Relaxed structures: Na2TlPO4

In Na2TlPO4, one O atom in 16 was replaced by N, F or S. All runs used one cell of 32 atoms, in which the atoms and the lattice relaxed.

Na2TlPO4 (I-42m), relaxed in r2SCAN:
{"group": "I-42m", "cell": {"a": 5.614, "c": 7.344}, "sites": [["Na", "4d", 0, 0.5, 0.25], ["O", "8i", 0.1596, 0.1596, 0.6219], ["P", "2b", 0, 0, 0.5], ["Tl", "2a", 0, 0, 0]]}

N substituting for O in Na2TlPO4 (I-42m), 1 in 16, spin-polarized, relaxed in r2SCAN:
32
Lattice="5.5508 5.5508 -0.1829 -5.6231 5.6231 0 -0.0866 -5.7097 7.525" pbc="T T T"
Tl 0.025 5.648 -0.076
Tl 0.034 0.034 0.149
O -2.076 1.748 0.803
O -3.875 3.547 0.803
O 1.782 3.578 0.758
O -2.045 7.405 0.758
Na -0.194 2.813 1.721
Na -2.81 5.429 1.721
Na 2.681 5.482 1.788
Na -0.142 8.304 1.788
O -0.792 4.831 2.488
O -0.867 -0.867 2.742
N 0.896 0.896 2.824
O 0.951 6.574 2.964
Tl 2.528 2.528 3.532
P -0.052 5.571 3.62
P -0.054 -0.054 3.782
Tl -2.876 2.747 3.871
O 0.733 4.561 4.492
O -1.062 6.356 4.492
O 0.77 -1.007 4.688
O -1.007 0.77 4.688
Na -0.144 -2.907 5.649
Na -2.907 -0.144 5.649
Na 2.745 -0.125 5.605
Na -0.125 2.745 5.605
O 1.937 1.937 6.106
O -3.684 1.939 6.294
O -1.926 3.697 6.739
O -1.878 -1.878 6.918
P 2.64 2.64 7.287
P -2.922 2.701 7.409

N substituting for O in Na2TlPO4 (I-42m), 1 in 16, spin-polarized, relaxed in PBEsol:
32
Lattice="5.5546 5.5546 -0.1431 -5.6296 5.6296 0 -0.0592 -5.6888 7.4719" pbc="T T T"
Tl 0.03 5.66 -0.071
Tl 0.066 0.066 0.242
O -2.074 1.745 0.786
O -3.884 3.556 0.786
O 1.78 3.585 0.812
O -2.044 7.41 0.812
Na -0.225 2.832 1.716
Na -2.797 5.405 1.716
Na 2.694 5.483 1.819
Na -0.146 8.324 1.819
O -0.788 4.842 2.48
N 0.879 0.879 2.716
O -0.903 -0.903 2.81
O 0.973 6.603 2.929
Tl 2.443 2.443 3.47
P -0.031 5.599 3.6
P -0.027 -0.027 3.764
Tl -2.876 2.753 3.901
O 0.772 4.588 4.469
O -1.042 6.401 4.469
O 0.838 -0.951 4.681
O -0.951 0.838 4.681
Na -0.14 -2.871 5.582
Na -2.871 -0.14 5.582
Na 2.812 -0.092 5.625
Na -0.092 2.812 5.625
O 1.981 1.981 6.057
O -3.708 1.921 6.312
O -1.93 3.7 6.691
O -1.834 -1.834 6.87
P 2.677 2.677 7.258
P -2.915 2.715 7.398

F substituting for O in Na2TlPO4 (I-42m), 1 in 16, relaxed in r2SCAN:
32
Lattice="5.6709 5.6709 -0.1136 -5.607 5.607 0 -0.1085 -5.7155 7.565" pbc="T T T"
P -2.764 2.843 0.129
Tl 0.046 5.653 0.065
O 1.871 3.672 0.74
O -1.935 7.477 0.74
O -1.996 1.811 0.997
O -3.796 3.611 0.997
Na -0.026 2.852 1.803
Na -2.755 5.581 1.803
Na 2.741 5.57 1.81
Na -0.037 8.348 1.81
O -0.925 -0.925 2.605
O -0.731 4.876 2.629
F 0.779 0.779 2.789
O 1.019 6.626 3.033
P -0.197 -0.197 3.709
Tl -2.839 2.768 3.742
P 0.036 5.643 3.738
Tl 2.831 2.831 3.898
O 0.795 -1.005 4.523
O -1.005 0.795 4.523
O 0.826 4.655 4.634
O -0.952 6.433 4.634
Na 2.708 -0.018 5.601
Na -0.018 2.708 5.601
Na -0.107 -2.882 5.705
Na -2.882 -0.107 5.705
O -3.66 1.947 6.366
O 2.072 2.072 6.425
O -1.885 3.722 6.696
O -1.846 -1.846 7.116
Tl -0.1 5.507 7.347
P -2.864 2.743 7.426

F substituting for O in Na2TlPO4 (I-42m), 1 in 16, relaxed in PBEsol:
32
Lattice="5.672 5.672 -0.0825 -5.6241 5.6241 0 -0.0802 -5.7043 7.5277" pbc="T T T"
P -2.768 2.856 0.104
Tl 0.019 5.643 0.093
O 1.884 3.696 0.778
O -1.928 7.508 0.778
O -1.97 1.845 0.983
O -3.78 3.654 0.983
Na -0.01 2.854 1.821
Na -2.771 5.614 1.821
Na 2.761 5.597 1.813
Na -0.027 8.386 1.813
O -0.918 -0.918 2.615
O -0.767 4.857 2.655
F 0.807 0.807 2.803
O 1.003 6.627 2.99
P -0.183 -0.183 3.725
Tl -2.852 2.772 3.705
P 0.03 5.654 3.734
Tl 2.849 2.849 3.912
O 0.821 -0.996 4.536
O -0.996 0.821 4.536
O 0.843 4.677 4.637
O -0.948 6.467 4.637
Na 2.726 -0.019 5.592
Na -0.019 2.726 5.592
Na -0.075 -2.876 5.68
Na -2.876 -0.075 5.68
O -3.679 1.945 6.393
O 2.057 2.057 6.431
O -1.886 3.738 6.647
O -1.836 -1.836 6.983
Tl -0.095 5.529 7.319
P -2.853 2.771 7.42

S substituting for O in Na2TlPO4 (I-42m), 1 in 16, relaxed in r2SCAN:
32
Lattice="5.7755 5.7755 -0.1824 -5.5876 5.5876 0 -0.2148 -5.8025 7.5664" pbc="T T T"
Tl 5.679 5.679 -0.154
P 2.926 8.513 -0.126
O 1.966 3.774 0.663
O -1.814 7.553 0.663
O -2.094 1.697 0.914
O -3.891 3.493 0.914
Na -0.153 3.069 1.484
Na -2.518 5.435 1.484
Na 2.833 5.602 1.797
Na 0.014 8.421 1.797
O -0.741 4.847 2.713
O -0.943 -0.943 2.786
S 1.096 1.096 2.904
O 1.039 6.627 2.927
P 0.085 5.673 3.716
Tl -2.955 2.633 3.812
P -0.193 -0.193 3.885
Tl 2.956 2.956 3.886
O 0.925 4.731 4.619
O -0.857 6.512 4.619
O 0.65 -1.127 4.775
O -1.127 0.65 4.775
Na 2.774 -0.055 5.348
Na -0.055 2.774 5.348
Na -0.187 -2.992 5.826
Na -2.992 -0.187 5.826
O 2.003 2.003 6.251
O -3.712 1.876 6.352
O -1.926 3.662 6.555
O -2.02 -2.02 7.094
Tl 0.091 0.091 7.338
P -2.876 2.712 7.355

S substituting for O in Na2TlPO4 (I-42m), 1 in 16, relaxed in PBEsol:
32
Lattice="5.7686 5.7686 -0.1625 -5.6018 5.6018 0 -0.1914 -5.7933 7.5451" pbc="T T T"
Tl 5.683 5.683 -0.132
P 2.906 8.508 -0.108
O 1.957 3.778 0.661
O -1.824 7.559 0.661
O -2.09 1.704 0.918
O -3.898 3.512 0.918
Na -0.159 3.098 1.498
Na -2.503 5.443 1.498
Na 2.828 5.59 1.801
Na -0.011 8.429 1.801
O -0.957 -0.957 2.82
S 1.096 1.097 2.841
O -0.809 4.792 2.823
O 0.994 6.596 2.871
P 0.072 5.674 3.743
Tl -2.986 2.616 3.803
P -0.171 -0.171 3.88
Tl 2.933 2.933 3.908
O 0.955 4.762 4.651
O -0.839 6.557 4.651
O 0.698 -1.088 4.779
O -1.088 0.698 4.779
Na 2.817 -0.065 5.331
Na -0.065 2.817 5.331
Na -0.167 -2.953 5.82
Na -2.953 -0.167 5.82
O -3.72 1.882 6.332
O 1.981 1.981 6.26
O -1.922 3.68 6.518
O -2.014 -2.014 7.038
Tl 0.131 0.131 7.274
P -2.873 2.729 7.33
